Relaxed structures: Mn2TiS4

Biaxial strain was applied to Mn2TiS4 in the (001) plane. Positive strain is tensile. Indices refer to the conventional cell of the ordered crystal (Cm). The atoms and the rest of the lattice relaxed, so that the only stress is the imposed one.

Mn2TiS4 (Cm), spin-polarized, relaxed in r2SCAN (VASP):
{"group": "Cm", "cell": {"a": 13.191, "b": 3.537, "c": 6.274, "beta": 117.15}, "sites": [["Mn", "2a", 0.2531, 0, 0.3022], ["Mn", "2a", 0.4884, 0.5, 0.0193], ["S", "2a", 0.1194, 0.5, 0.3213], ["S", "2a", 0.137, 0, 0.8407], ["S", "2a", 0.3855, 0, 0.7386], ["S", "2a", 0.3935, 0.5, 0.2888], ["Ti", "2a", 0.0226, 0.5, 0.5847]]}

Mn2TiS4 (Cm), -1.6% biaxial strain in the (001) plane, spin-polarized, relaxed in r2SCAN (VASP):
{"group": "Cm", "cell": {"a": 12.96, "b": 3.482, "c": 6.293, "beta": 116.19}, "sites": [["Mn", "2a", 0.2545, 0, 0.302], ["Mn", "2a", 0.4892, 0.5, 0.0165], ["S", "2a", 0.119, 0.5, 0.3186], ["S", "2a", 0.1387, 0, 0.8413], ["S", "2a", 0.382, 0, 0.7389], ["S", "2a", 0.3947, 0.5, 0.2912], ["Ti", "2a", 0.0215, 0.5, 0.587]]}

Mn2TiS4 (Cm), -1.6% biaxial strain in the (001) plane, spin-polarized, relaxed in PBEsol (VASP):
{"group": "Cm", "cell": {"a": 11.736, "b": 3.148, "c": 5.755, "beta": 115.06}, "sites": [["Mn", "2a", 0.0081, 0, 0.0172], ["Mn", "2a", 0.2378, 0.5, 0.6992], ["S", "2a", 0.1068, 0, 0.7358], ["S", "2a", 0.1418, 0.5, 0.2532], ["S", "2a", 0.3444, 0.5, 0.122], ["S", "2a", 0.3792, 0, 0.6875], ["Ti", "2a", 0.4823, 0, 0.3896]]}

Mn2TiS4 (Cm), -0.8% biaxial strain in the (001) plane, spin-polarized, relaxed in r2SCAN (VASP):
{"group": "Cm", "cell": {"a": 13.066, "b": 3.51, "c": 6.283, "beta": 116.54}, "sites": [["Mn", "2a", 0.2537, 0, 0.3016], ["Mn", "2a", 0.4892, 0.5, 0.0179], ["S", "2a", 0.1194, 0.5, 0.3199], ["S", "2a", 0.1379, 0, 0.8399], ["S", "2a", 0.3835, 0, 0.7392], ["S", "2a", 0.3944, 0.5, 0.291], ["Ti", "2a", 0.0215, 0.5, 0.5861]]}

Mn2TiS4 (Cm), -0.8% biaxial strain in the (001) plane, spin-polarized, relaxed in PBEsol (VASP):
{"group": "Cm", "cell": {"a": 11.832, "b": 3.174, "c": 5.736, "beta": 115.22}, "sites": [["Mn", "2a", 0.262, 0, 0.3007], ["Mn", "2a", 0.4924, 0.5, 0.9836], ["S", "2a", 0.1215, 0.5, 0.3133], ["S", "2a", 0.1545, 0, 0.8763], ["S", "2a", 0.3595, 0, 0.7481], ["S", "2a", 0.3924, 0.5, 0.264], ["Ti", "2a", 0.0173, 0.5, 0.6096]]}

Mn2TiS4 (Cm), +0.8% biaxial strain in the (001) plane, spin-polarized, relaxed in r2SCAN (VASP):
{"group": "Cm", "cell": {"a": 13.279, "b": 3.567, "c": 6.259, "beta": 117.48}, "sites": [["Mn", "2a", 0.0117, 0, 0.9798], ["Mn", "2a", 0.2473, 0.5, 0.698], ["S", "2a", 0.1066, 0, 0.7121], ["S", "2a", 0.1133, 0.5, 0.2614], ["S", "2a", 0.3639, 0.5, 0.1595], ["S", "2a", 0.3802, 0, 0.6773], ["Ti", "2a", 0.4773, 0, 0.4164]]}

Mn2TiS4 (Cm), +0.8% biaxial strain in the (001) plane, spin-polarized, relaxed in PBEsol (VASP):
{"group": "Cm", "cell": {"a": 12.023, "b": 3.225, "c": 5.712, "beta": 115.57}, "sites": [["Mn", "2a", 0.2613, 0, 0.301], ["Mn", "2a", 0.4936, 0.5, 0.986], ["S", "2a", 0.1226, 0.5, 0.3139], ["S", "2a", 0.1519, 0, 0.8724], ["S", "2a", 0.3626, 0, 0.7507], ["S", "2a", 0.3915, 0.5, 0.2639], ["Ti", "2a", 0.0162, 0.5, 0.6076]]}

Mn2TiS4 (Cm), +1.6% biaxial strain in the (001) plane, spin-polarized, relaxed in r2SCAN (VASP):
{"group": "Cm", "cell": {"a": 13.371, "b": 3.595, "c": 6.242, "beta": 117.76}, "sites": [["Mn", "2a", 0.2523, 0, 0.2025], ["Mn", "2a", 0.4882, 0.5, 0.9553], ["S", "2a", 0.1201, 0.5, 0.9161], ["S", "2a", 0.1349, 0, 0.4291], ["S", "2a", 0.388, 0, 0.0374], ["S", "2a", 0.3934, 0.5, 0.4999], ["Ti", "2a", 0.0227, 0.5, 0.4633]]}

Mn2TiS4 (Cm), +1.6% biaxial strain in the (001) plane, spin-polarized, relaxed in PBEsol (VASP):
{"group": "Cm", "cell": {"a": 12.119, "b": 3.251, "c": 5.747, "beta": 115.73}, "sites": [["Mn", "2a", 0.2606, 0, 0.3028], ["Mn", "2a", 0.4949, 0.5, 0.989], ["S", "2a", 0.12, 0.5, 0.3101], ["S", "2a", 0.1501, 0, 0.8681], ["S", "2a", 0.3652, 0, 0.754], ["S", "2a", 0.3934, 0.5, 0.2648], ["Ti", "2a", 0.0154, 0.5, 0.6068]]}

Mn2TiS4 (Cm), +1.6% biaxial strain in the (001) plane, other dimensions held, spin-polarized, relaxed in r2SCAN (VASP):
{"group": "Cm", "cell": {"a": 13.385, "b": 3.595, "c": 6.293, "beta": 117.39}, "sites": [["Mn", "2a", 0.0123, 0, 0.9798], ["Mn", "2a", 0.2475, 0.5, 0.697], ["S", "2a", 0.1058, 0, 0.7107], ["S", "2a", 0.1117, 0.5, 0.2619], ["S", "2a", 0.3656, 0.5, 0.1606], ["S", "2a", 0.3806, 0, 0.678], ["Ti", "2a", 0.4769, 0, 0.4163]]}

Mn2TiS4 (Cm), +1.6% biaxial strain in the (001) plane, other dimensions held, spin-polarized, relaxed in PBEsol (VASP):
{"group": "Cm", "cell": {"a": 12.12, "b": 3.251, "c": 5.738, "beta": 115.74}, "sites": [["Mn", "2a", 0.2606, 0, 0.3027], ["Mn", "2a", 0.495, 0.5, 0.989], ["S", "2a", 0.1203, 0.5, 0.3106], ["S", "2a", 0.1501, 0, 0.8681], ["S", "2a", 0.3651, 0, 0.754], ["S", "2a", 0.3932, 0.5, 0.2646], ["Ti", "2a", 0.0154, 0.5, 0.6066]]}
